Relaxed structures: P-4m2 AlInP2(100) [zincblende (110)] on Pnma SrTa2O6(001)

4 cells of AlInP2(100) on 1 of SrTa2O6(001), with [010] along [010]; the film is strained by −3.3% and −4.7% in the plane and +2.9% along its normal. The learned potential PET-MAD placed the film on the substrate, for up to three pairs of terminations. DFT then relaxed up to 6 Å on each side of the interface, with the rest of the substrate held and the rest of the film rigid, and the same atoms of each slab alone.

The interface (20 Al, 20 In, 84 O, 40 P, 14 Sr and 28 Ta atoms), relaxed in r2SCAN+rVV10:
206
Lattice="7.6219 0 0 0 11.0044 0 0 0 53.76" pbc="T T F"
O 3.934 0.218 7.049
O 7.494 0.217 7.049
O 1.905 9.257 7.361
O 3.982 3.354 7.498
O 7.449 3.351 7.495
O 5.716 9.223 7.886
Ta 0.06 9.558 8.019
Ta 3.753 9.558 8.019
Sr 1.907 5.902 8.203
Ta 3.825 1.732 8.277
Ta 7.607 1.731 8.276
O 1.904 1.527 8.384
Sr 5.717 4.84 8.484
O 5.715 1.452 8.845
O 0.263 7.701 8.838
O 3.546 7.703 8.839
O 0.224 10.488 9.561
O 3.588 10.488 9.562
O 0.261 5.182 9.746
O 3.55 5.183 9.747
O 0.241 2.304 10.243
O 3.566 2.304 10.244
O 5.716 6.854 10.193
Ta 3.864 7.095 10.729
Ta 7.575 7.096 10.729
O 5.717 3.938 10.843
Sr 5.716 10.75 10.812
O 1.906 7.097 11.018
Sr 1.905 0.522 11.131
Ta 0.034 3.92 11.205
Ta 3.782 3.919 11.204
O 1.906 4.041 11.775
O 4.197 8.655 11.765
O 7.237 8.655 11.764
O 4.046 5.788 12.192
O 7.387 5.788 12.191
O 4.075 0.266 12.565
O 7.357 0.266 12.565
O 4.194 3.161 13.007
O 7.239 3.161 13.007
O 1.905 9.575 12.999
O 1.905 1.617 13.606
Sr 1.905 5.937 13.574
Ta 0.03 9.436 13.576
Ta 3.781 9.436 13.576
Ta 3.841 1.568 14.001
Ta 7.592 1.568 14.001
Sr 5.716 5.067 14.003
O 5.716 9.388 13.972
O 5.716 1.429 14.578
O 0.383 7.843 14.57
O 3.428 7.843 14.57
O 0.264 10.739 15.013
O 3.547 10.739 15.013
O 0.264 5.237 15.369
O 3.547 5.237 15.369
O 0.383 2.341 15.811
O 3.428 2.341 15.811
O 5.716 6.931 15.803
O 5.716 3.886 16.41
Ta 3.841 7.07 16.381
Ta 7.592 7.07 16.381
Sr 5.716 10.569 16.378
Sr 1.905 0.435 16.807
Ta 0.03 3.934 16.805
Ta 3.781 3.934 16.805
O 1.905 7.119 16.776
O 1.905 4.073 17.382
O 4.194 8.664 17.374
O 7.239 8.664 17.374
O 4.075 5.768 17.817
O 7.357 5.768 17.817
O 4.075 0.266 18.173
O 7.357 0.266 18.173
O 4.194 3.161 18.616
O 7.239 3.161 18.616
O 1.905 9.575 18.608
O 1.905 1.617 19.214
Sr 1.905 5.937 19.183
Ta 0.03 9.436 19.185
Ta 3.781 9.436 19.185
Ta 3.841 1.568 19.609
Ta 7.592 1.568 19.609
Sr 5.716 5.067 19.611
O 5.716 9.388 19.58
O 5.716 1.429 20.186
O 0.383 7.843 20.178
O 3.428 7.843 20.178
O 0.264 10.739 20.621
O 3.547 10.739 20.621
O 0.248 5.243 20.989
O 3.563 5.243 20.989
O 0.38 2.352 21.421
O 3.431 2.352 21.421
O 5.717 6.97 21.458
O 5.717 3.849 22.018
Ta 3.822 7.045 21.975
Ta 7.612 7.045 21.975
Sr 5.717 10.528 21.98
Sr 1.906 0.418 22.354
O 1.906 7.06 22.419
Ta 0.007 3.925 22.46
Ta 3.804 3.925 22.46
O 4.067 8.735 22.873
O 7.366 8.735 22.873
O 1.906 4.109 22.961
O 4.111 5.768 23.441
O 7.322 5.768 23.441
O 4.044 0.372 23.73
O 7.389 0.372 23.73
O 4.071 3.125 24.248
O 7.362 3.125 24.248
O 1.906 9.682 24.28
Sr 1.906 5.865 24.798
Ta 0.044 9.29 24.765
Ta 3.768 9.29 24.765
O 5.717 9.327 24.818
Ta 3.884 1.478 25.173
Ta 7.548 1.478 25.173
O 1.906 1.619 25.245
Sr 5.717 6.41 25.365
O 0.242 7.617 25.413
O 3.57 7.617 25.413
O 5.716 1.531 25.824
O 0.109 10.716 26.256
O 3.703 10.716 26.256
P 1.908 3.886 27.716
P 5.719 4 27.72
P 1.907 8.714 27.931
P 5.718 8.728 27.864
Al 0.022 10.051 27.963
Al 3.791 10.051 27.963
Al 0.029 4.906 28.623
Al 3.787 4.905 28.623
P 3.832 0.639 29.836
P 7.605 0.639 29.836
In 1.908 2.234 29.828
In 5.719 2.288 29.793
In 5.718 7.831 30.135
In 1.907 7.856 30.197
P 0.011 6.271 30.429
P 3.804 6.271 30.429
P 1.908 3.551 32.052
P 5.719 3.551 32.051
Al 3.825 10.62 32.075
Al 7.612 10.62 32.075
P 1.908 9.312 32.205
P 5.718 9.275 32.172
Al 0 4.879 32.264
Al 3.815 4.879 32.264
P 0.002 0.682 34.214
P 3.813 0.682 34.214
In 1.907 2.271 34.214
In 5.718 2.271 34.214
P 0.002 6.184 34.214
P 3.813 6.184 34.214
In 1.907 7.773 34.214
In 5.718 7.773 34.214
P 1.909 3.698 36.273
P 5.72 3.698 36.273
Al 0.002 5.017 36.271
Al 3.813 5.017 36.271
P 1.909 9.201 36.273
P 5.72 9.201 36.273
Al 0.002 10.519 36.271
Al 3.813 10.519 36.271
P 0.002 0.682 38.33
P 3.813 0.682 38.33
In 1.907 2.271 38.331
In 5.718 2.271 38.331
P 0.002 6.184 38.33
P 3.813 6.184 38.33
In 1.907 7.773 38.331
In 5.718 7.773 38.331
P 1.909 3.698 40.39
P 5.72 3.698 40.39
Al 0.002 5.017 40.388
Al 3.813 5.017 40.388
P 1.909 9.201 40.39
P 5.72 9.201 40.39
Al 0.002 10.519 40.388
Al 3.813 10.519 40.388
In 1.909 2.247 42.407
In 5.72 2.247 42.407
In 1.909 7.749 42.407
In 5.72 7.749 42.407
P 0.004 0.654 42.464
P 3.815 0.654 42.464
P 0.004 6.156 42.464
P 3.815 6.156 42.464
P 1.913 3.673 44.479
P 5.723 3.673 44.479
P 1.913 9.176 44.479
P 5.723 9.176 44.479
Al 0.007 4.998 44.565
Al 3.818 4.998 44.565
Al 0.007 10.501 44.565
Al 3.818 10.501 44.565
In 1.906 1.85 46.138
In 5.717 1.85 46.138
In 1.906 7.353 46.138
In 5.717 7.353 46.138
P 0.002 0.448 46.739
P 3.813 0.448 46.739
P 0.002 5.95 46.739
P 3.813 5.95 46.739

The strained slab of P-4m2 AlInP2(100) [zincblende (110)] alone (20 Al, 20 In and 40 P atoms), relaxed in r2SCAN+rVV10:
80
Lattice="7.6219 0 0 0 11.0044 0 0 0 32" pbc="T T F"
P 1.911 3.543 6.475
P 5.722 3.543 6.476
P 1.911 9.045 6.476
P 5.722 9.046 6.476
Al 0.006 4.612 7.215
Al 3.816 4.612 7.215
Al 0.005 10.114 7.215
Al 3.816 10.114 7.215
In 1.911 2.289 8.703
In 5.722 2.289 8.703
In 1.911 7.791 8.703
In 5.722 7.791 8.703
P 0.006 0.692 8.917
P 3.817 0.692 8.917
P 0.006 6.195 8.917
P 3.817 6.195 8.916
P 1.912 3.639 10.868
P 5.723 3.639 10.868
Al 0.006 4.978 10.946
Al 3.817 4.978 10.946
P 1.912 9.141 10.868
P 5.723 9.142 10.868
Al 0.006 10.48 10.946
Al 3.817 10.48 10.947
P 0.006 0.665 12.974
P 3.817 0.665 12.974
In 1.911 2.254 12.974
In 5.722 2.254 12.974
P 0.006 6.167 12.974
P 3.817 6.167 12.974
In 1.911 7.756 12.974
In 5.722 7.756 12.974
P 1.913 3.681 15.033
P 5.723 3.681 15.033
Al 0.006 5 15.031
Al 3.817 5 15.031
P 1.913 9.184 15.033
P 5.723 9.184 15.033
Al 0.006 10.502 15.031
Al 3.817 10.502 15.031
P 0.006 0.665 17.09
P 3.817 0.665 17.09
In 1.911 2.254 17.091
In 5.722 2.254 17.091
P 0.006 6.167 17.09
P 3.817 6.167 17.09
In 1.911 7.756 17.091
In 5.722 7.756 17.091
P 1.913 3.681 19.149
P 5.723 3.681 19.149
Al 0.006 5 19.148
Al 3.817 5 19.148
P 1.913 9.184 19.149
P 5.723 9.184 19.149
Al 0.006 10.502 19.148
Al 3.817 10.502 19.148
P 0.009 0.637 21.224
P 3.819 0.637 21.224
In 1.913 2.23 21.167
In 5.724 2.23 21.167
P 0.009 6.139 21.224
P 3.819 6.139 21.224
In 1.913 7.732 21.167
In 5.724 7.732 21.167
P 1.917 3.656 23.239
P 5.727 3.656 23.239
P 1.917 9.159 23.239
P 5.727 9.159 23.239
Al 0.011 4.981 23.325
Al 3.822 4.981 23.325
Al 0.011 10.484 23.325
Al 3.822 10.484 23.325
In 1.91 1.834 24.898
In 5.721 1.834 24.898
In 1.91 7.336 24.898
In 5.721 7.336 24.898
P 0.006 0.431 25.499
P 3.817 0.431 25.499
P 0.006 5.934 25.499
P 3.817 5.934 25.499

The interface (20 Al, 20 In, 84 O, 40 P, 14 Sr and 28 Ta atoms), relaxed in r2SCAN+rVV10:
206
Lattice="7.6219 0 0 0 11.0044 0 0 0 53.76" pbc="T T F"
O 3.934 0.218 6.975
O 7.494 0.217 6.975
O 1.905 9.257 7.287
O 3.982 3.354 7.424
O 7.449 3.351 7.421
O 5.716 9.223 7.812
Ta 0.06 9.558 7.945
Ta 3.753 9.558 7.945
Sr 1.907 5.902 8.129
Ta 3.825 1.732 8.203
Ta 7.607 1.731 8.202
O 1.904 1.527 8.31
Sr 5.717 4.84 8.41
O 5.715 1.452 8.772
O 0.263 7.701 8.764
O 3.546 7.703 8.765
O 0.224 10.488 9.487
O 3.588 10.488 9.488
O 0.261 5.182 9.673
O 3.55 5.183 9.673
O 5.716 6.854 10.119
O 0.241 2.304 10.169
O 3.566 2.304 10.17
Ta 3.864 7.095 10.655
Ta 7.575 7.096 10.655
Sr 5.716 10.75 10.739
O 5.717 3.938 10.769
O 1.906 7.097 10.944
Sr 1.905 0.522 11.057
Ta 0.034 3.92 11.131
Ta 3.782 3.919 11.13
O 1.906 4.041 11.701
O 4.197 8.655 11.691
O 7.237 8.655 11.69
O 4.046 5.788 12.118
O 7.387 5.788 12.118
O 4.075 0.266 12.491
O 7.357 0.266 12.491
O 4.194 3.161 12.933
O 7.239 3.161 12.933
O 1.905 9.575 12.925
O 1.905 1.617 13.532
Sr 1.905 5.937 13.5
Ta 0.03 9.436 13.503
Ta 3.781 9.436 13.503
Ta 3.841 1.568 13.927
Ta 7.592 1.568 13.927
Sr 5.716 5.067 13.929
O 5.716 9.388 13.898
O 5.716 1.429 14.504
O 0.383 7.843 14.496
O 3.428 7.843 14.496
O 0.264 10.739 14.939
O 3.547 10.739 14.939
O 0.264 5.237 15.295
O 3.547 5.237 15.295
O 0.383 2.341 15.737
O 3.428 2.341 15.737
O 5.716 6.931 15.73
O 5.716 3.886 16.336
Ta 3.841 7.07 16.307
Ta 7.592 7.07 16.307
Sr 5.716 10.569 16.305
Sr 1.905 0.435 16.733
Ta 0.03 3.934 16.731
Ta 3.781 3.934 16.731
O 1.905 7.119 16.702
O 1.905 4.073 17.308
O 4.194 8.664 17.3
O 7.239 8.664 17.3
O 4.075 5.768 17.743
O 7.357 5.768 17.743
O 4.075 0.266 18.099
O 7.357 0.266 18.099
O 4.194 3.161 18.542
O 7.239 3.161 18.542
O 1.905 9.575 18.534
O 1.905 1.617 19.14
Sr 1.905 5.937 19.109
Ta 0.03 9.436 19.111
Ta 3.781 9.436 19.111
Ta 3.841 1.568 19.535
Ta 7.592 1.568 19.535
Sr 5.716 5.067 19.537
O 5.716 9.388 19.506
O 5.716 1.429 20.113
O 0.383 7.843 20.105
O 3.428 7.843 20.105
O 0.264 10.739 20.547
O 3.547 10.739 20.547
O 0.255 5.21 20.926
O 3.556 5.209 20.93
O 5.708 6.895 21.348
O 0.37 2.35 21.352
O 3.447 2.351 21.354
Ta 3.817 7.041 21.885
Ta 7.59 7.038 21.879
Sr 5.722 10.592 21.912
O 5.718 3.831 21.994
Sr 1.925 0.487 22.305
O 1.895 7.064 22.329
Ta 0.001 3.91 22.416
Ta 3.801 3.914 22.42
O 7.266 8.716 22.733
O 4.138 8.708 22.755
O 1.911 4.081 22.926
O 4.091 5.766 23.378
O 7.317 5.76 23.367
O 4.093 0.344 23.729
O 7.425 0.358 23.708
O 1.895 9.67 24.056
O 4.099 3.074 24.214
O 7.399 3.08 24.218
Ta 0.046 9.35 24.615
Ta 3.743 9.351 24.641
Sr 1.872 5.947 24.657
O 5.698 9.213 24.819
Sr 5.673 6.624 25.137
Ta 0.016 1.469 25.206
Ta 3.951 1.469 25.22
O 1.974 1.612 25.205
O 0.261 7.672 25.282
O 3.441 7.693 25.331
O 5.799 1.455 25.789
O 0.116 10.568 26.172
O 3.588 10.598 26.167
P 0.59 2.744 27.794
P 4.262 2.792 27.834
P 1.191 7.853 28.019
P 5.035 7.948 27.995
In 3.08 9.468 28.002
In 6.978 9.522 27.994
In 6.261 4.083 28.454
In 2.408 4.262 28.495
P 6.515 0.224 29.844
P 2.697 0.174 29.868
Al 0.794 1.544 29.909
Al 4.561 1.542 29.901
Al 4.838 7.116 30.135
P 6.697 5.735 30.222
Al 0.983 7.131 30.184
P 2.884 5.814 30.305
In 6.557 9.927 32.035
P 0.912 2.631 32.059
P 4.725 2.616 32.056
In 2.758 9.886 32.055
In 2.83 4.208 32.209
In 6.627 4.217 32.198
P 0.831 8.321 32.195
P 4.677 8.301 32.166
P 2.785 0.23 34.184
P 6.596 0.23 34.184
Al 0.879 1.549 34.182
Al 4.69 1.549 34.182
P 2.785 5.733 34.184
P 6.596 5.733 34.184
Al 0.879 7.051 34.182
Al 4.69 7.051 34.182
P 0.879 2.716 36.241
P 4.69 2.716 36.241
In 2.784 4.305 36.242
In 6.595 4.305 36.242
P 0.879 8.218 36.241
P 4.69 8.218 36.241
In 2.784 9.807 36.242
In 6.595 9.807 36.242
P 2.785 0.23 38.3
P 6.596 0.23 38.3
Al 0.879 1.549 38.299
Al 4.69 1.549 38.299
P 2.785 5.733 38.3
P 6.596 5.733 38.3
Al 0.879 7.051 38.299
Al 4.69 7.051 38.299
P 0.879 2.716 40.358
P 4.69 2.716 40.358
In 2.784 4.305 40.358
In 6.595 4.305 40.358
P 0.879 8.218 40.358
P 4.69 8.218 40.358
In 2.784 9.807 40.358
In 6.595 9.807 40.358
Al 0.881 1.52 42.378
Al 4.692 1.52 42.378
Al 0.881 7.022 42.378
Al 4.692 7.022 42.378
P 2.787 0.19 42.454
P 6.598 0.19 42.454
P 2.787 5.693 42.454
P 6.598 5.693 42.454
P 0.883 2.739 44.4
P 4.694 2.739 44.4
P 0.883 8.241 44.4
P 4.694 8.241 44.4
In 2.789 4.327 44.609
In 6.6 4.327 44.609
In 2.789 9.829 44.609
In 6.6 9.829 44.609
Al 0.877 1.158 46.099
Al 4.688 1.158 46.099
Al 0.877 6.66 46.099
Al 4.688 6.66 46.099
P 2.784 0.097 46.828
P 6.595 0.097 46.828
P 2.784 5.599 46.828
P 6.595 5.599 46.828

The strained slab of P-4m2 AlInP2(100) [zincblende (110)] alone (20 Al, 20 In and 40 P atoms), relaxed in r2SCAN+rVV10:
80
Lattice="7.6219 0 0 0 11.0044 0 0 0 32" pbc="T T F"
P 0.901 2.469 6.487
P 4.712 2.469 6.487
P 0.901 7.971 6.487
P 4.712 7.971 6.487
In 2.806 3.885 7.069
In 6.617 3.885 7.069
In 2.806 9.387 7.069
In 6.617 9.387 7.069
P 2.808 0.195 8.748
P 6.619 0.195 8.748
Al 0.902 1.532 8.663
Al 4.713 1.532 8.663
P 2.808 5.697 8.748
P 6.619 5.697 8.748
Al 0.902 7.035 8.663
Al 4.713 7.035 8.663
P 0.902 2.669 10.775
P 4.713 2.669 10.775
In 2.808 4.265 10.818
In 6.619 4.265 10.818
P 0.902 8.171 10.775
P 4.713 8.171 10.775
In 2.808 9.767 10.818
In 6.619 9.767 10.818
P 2.808 0.206 12.854
P 6.619 0.206 12.854
Al 0.902 1.525 12.852
Al 4.713 1.525 12.852
P 2.808 5.708 12.854
P 6.619 5.708 12.854
Al 0.902 7.027 12.852
Al 4.713 7.027 12.852
P 0.901 2.692 14.911
P 4.712 2.692 14.911
In 2.806 4.281 14.911
In 6.617 4.281 14.911
P 0.901 8.194 14.911
P 4.712 8.194 14.911
In 2.806 9.783 14.911
In 6.617 9.783 14.911
P 2.808 0.206 16.97
P 6.619 0.206 16.97
Al 0.902 1.525 16.968
Al 4.713 1.525 16.968
P 2.808 5.708 16.97
P 6.619 5.708 16.97
Al 0.902 7.027 16.968
Al 4.713 7.027 16.968
P 0.901 2.692 19.027
P 4.712 2.692 19.027
In 2.806 4.281 19.028
In 6.617 4.281 19.028
P 0.901 8.194 19.027
P 4.712 8.194 19.027
In 2.806 9.783 19.028
In 6.617 9.783 19.028
Al 0.904 1.496 21.048
Al 4.715 1.496 21.048
Al 0.904 6.998 21.048
Al 4.715 6.998 21.048
P 2.81 0.166 21.123
P 6.621 0.166 21.123
P 2.81 5.668 21.123
P 6.621 5.668 21.123
P 0.905 2.715 23.069
P 4.716 2.715 23.069
P 0.905 8.217 23.069
P 4.716 8.217 23.069
In 2.811 4.303 23.279
In 6.622 4.303 23.279
In 2.811 9.805 23.279
In 6.622 9.805 23.279
Al 0.899 1.134 24.768
Al 4.71 1.134 24.768
Al 0.899 6.636 24.768
Al 4.71 6.636 24.768
P 2.806 0.073 25.498
P 6.617 0.073 25.498
P 2.806 5.575 25.498
P 6.617 5.575 25.498
